Relaxed structures: P4/mmm FeNi(001) on I4/mmm Ba2HfS4(001)

4 cells of FeNi(001) on 1 of Ba2HfS4(001), with [010] along [010]; the film is strained by −1.5% and −1.5% in the plane and +1.6% along its normal. The learned potential PET-MAD placed the film on the substrate, for up to three pairs of terminations. DFT then relaxed up to 6 Å on each side of the interface, with the rest of the substrate held and the rest of the film rigid, and the same atoms of each slab alone.

The interface (6 Ba, 16 Fe, 3 Hf, 16 Ni and 12 S atoms), relaxed in r2SCAN+rVV10:
53
Lattice="4.9221 0 0 0 4.9221 0 0 0 50.4" pbc="T T F"
S 4.919 4.919 7.304
Ba 2.464 2.459 7.723
Hf 0.001 4.92 9.823
S 0.004 2.459 9.864
S 2.462 4.919 9.863
Ba 2.461 2.461 12.098
S 0 0 12.416
S 2.461 2.461 15.172
Ba 0 0 15.49
S 2.461 0 17.728
S 0 2.461 17.728
Hf 2.461 2.461 17.728
Ba 0 0 19.966
S 2.461 2.461 20.285
S 0 0 23.041
Ba 2.461 2.461 23.359
Hf 0 0.001 25.466
S 4.921 2.462 25.632
S 2.461 4.921 25.632
Ba 2.459 2.459 27.546
S 0.005 0.006 28.624
Fe 1.243 1.245 30.41
Fe 3.691 1.245 30.408
Fe 1.244 3.692 30.407
Fe 3.69 3.692 30.405
Ni 0.006 0.007 32.196
Ni 2.467 0.007 32.182
Ni 0.006 2.469 32.182
Ni 2.467 2.469 32.16
Fe 1.238 1.239 33.974
Fe 3.697 1.239 33.974
Fe 1.238 3.698 33.974
Fe 3.697 3.698 33.974
Ni 0.006 0.008 35.77
Ni 2.467 0.008 35.77
Ni 0.006 2.469 35.77
Ni 2.467 2.469 35.77
Fe 1.237 1.238 37.567
Fe 3.698 1.238 37.567
Fe 1.237 3.699 37.567
Fe 3.698 3.699 37.567
Ni 0.006 0.008 39.363
Ni 2.467 0.008 39.363
Ni 0.006 2.469 39.363
Ni 2.467 2.469 39.363
Fe 1.237 1.238 41.16
Fe 3.698 1.238 41.16
Fe 1.237 3.699 41.16
Fe 3.698 3.699 41.16
Ni 0.006 0.008 42.956
Ni 2.467 0.008 42.956
Ni 0.006 2.469 42.956
Ni 2.467 2.469 42.956

The strained slab of P4/mmm FeNi(001) alone (16 Fe and 16 Ni atoms), relaxed in r2SCAN+rVV10:
32
Lattice="4.9221 0 0 0 4.9221 0 0 0 25.6" pbc="T T F"
Fe 1.241 1.24 6.519
Fe 3.702 1.24 6.519
Fe 1.241 3.701 6.519
Fe 3.702 3.701 6.519
Ni 0.011 0.009 8.3
Ni 2.472 0.009 8.3
Ni 0.011 2.47 8.3
Ni 2.472 2.47 8.3
Fe 1.241 1.24 10.102
Fe 3.702 1.24 10.102
Fe 1.241 3.701 10.102
Fe 3.702 3.701 10.102
Ni 0.011 0.009 11.902
Ni 2.472 0.009 11.902
Ni 0.011 2.47 11.902
Ni 2.472 2.47 11.902
Fe 1.241 1.24 13.698
Fe 3.702 1.24 13.698
Fe 1.241 3.701 13.698
Fe 3.702 3.701 13.698
Ni 0.011 0.009 15.495
Ni 2.472 0.009 15.495
Ni 0.011 2.47 15.495
Ni 2.472 2.47 15.495
Fe 1.241 1.24 17.291
Fe 3.702 1.24 17.291
Fe 1.241 3.701 17.291
Fe 3.702 3.701 17.291
Ni 0.011 0.009 19.088
Ni 2.472 0.009 19.088
Ni 0.011 2.47 19.088
Ni 2.472 2.47 19.088

The interface (6 Ba, 16 Fe, 3 Hf, 16 Ni and 12 S atoms), relaxed in r2SCAN+rVV10:
53
Lattice="4.9221 0 0 0 4.9221 0 0 0 50.4" pbc="T T F"
S 4.919 4.919 7.525
Ba 2.464 2.459 7.944
Hf 0.001 4.92 10.044
S 0.004 2.459 10.084
S 2.462 4.919 10.084
Ba 2.461 2.461 12.318
S 0 0 12.637
S 2.461 2.461 15.392
Ba 0 0 15.711
S 2.461 0 17.949
S 0 2.461 17.949
Hf 2.461 2.461 17.949
Ba 0 0 20.187
S 2.461 2.461 20.506
S 0 0 23.261
Ba 2.461 2.461 23.58
Hf 4.918 0.004 25.733
S 2.457 0.003 25.841
S 4.918 2.465 25.84
Ba 2.456 2.466 27.789
S 4.899 0.03 28.709
Ni 1.172 1.244 30.317
Ni 3.689 1.243 30.321
Ni 1.175 3.757 30.311
Ni 3.687 3.759 30.315
Fe 2.429 2.504 32.023
Fe 2.427 0.04 32.07
Fe 4.892 0.04 32.147
Fe 4.892 2.507 32.07
Ni 1.205 1.281 33.87
Ni 3.652 1.28 33.87
Ni 1.205 3.728 33.872
Ni 3.652 3.728 33.871
Fe 2.429 0.043 35.658
Fe 4.89 0.043 35.658
Fe 2.429 2.504 35.658
Fe 4.89 2.504 35.658
Ni 1.198 1.274 37.455
Ni 3.659 1.274 37.455
Ni 1.198 3.735 37.455
Ni 3.659 3.735 37.455
Fe 2.429 0.043 39.251
Fe 4.89 0.043 39.251
Fe 2.429 2.504 39.251
Fe 4.89 2.504 39.251
Ni 1.198 1.274 41.048
Ni 3.659 1.274 41.048
Ni 1.198 3.735 41.048
Ni 3.659 3.735 41.048
Fe 2.429 0.043 42.844
Fe 4.89 0.043 42.844
Fe 2.429 2.504 42.844
Fe 4.89 2.504 42.844

The strained slab of P4/mmm FeNi(001) alone (16 Fe and 16 Ni atoms), relaxed in r2SCAN+rVV10:
32
Lattice="4.9221 0 0 0 4.9221 0 0 0 25.6" pbc="T T F"
Ni 1.196 1.281 6.565
Ni 3.657 1.281 6.565
Ni 1.196 3.742 6.565
Ni 3.657 3.742 6.565
Fe 2.427 0.051 8.299
Fe 4.888 0.051 8.299
Fe 2.427 2.512 8.299
Fe 4.888 2.512 8.299
Ni 1.196 1.281 10.11
Ni 3.657 1.281 10.11
Ni 1.196 3.743 10.11
Ni 3.657 3.743 10.11
Fe 2.427 0.051 11.902
Fe 4.888 0.051 11.902
Fe 2.427 2.512 11.902
Fe 4.888 2.512 11.902
Ni 1.196 1.281 13.698
Ni 3.657 1.281 13.698
Ni 1.196 3.742 13.698
Ni 3.657 3.742 13.698
Fe 2.427 0.051 15.495
Fe 4.888 0.051 15.495
Fe 2.427 2.512 15.495
Fe 4.888 2.512 15.495
Ni 1.196 1.281 17.291
Ni 3.657 1.281 17.291
Ni 1.196 3.742 17.291
Ni 3.657 3.742 17.291
Fe 2.427 0.051 19.088
Fe 4.888 0.051 19.088
Fe 2.427 2.512 19.088
Fe 4.888 2.512 19.088
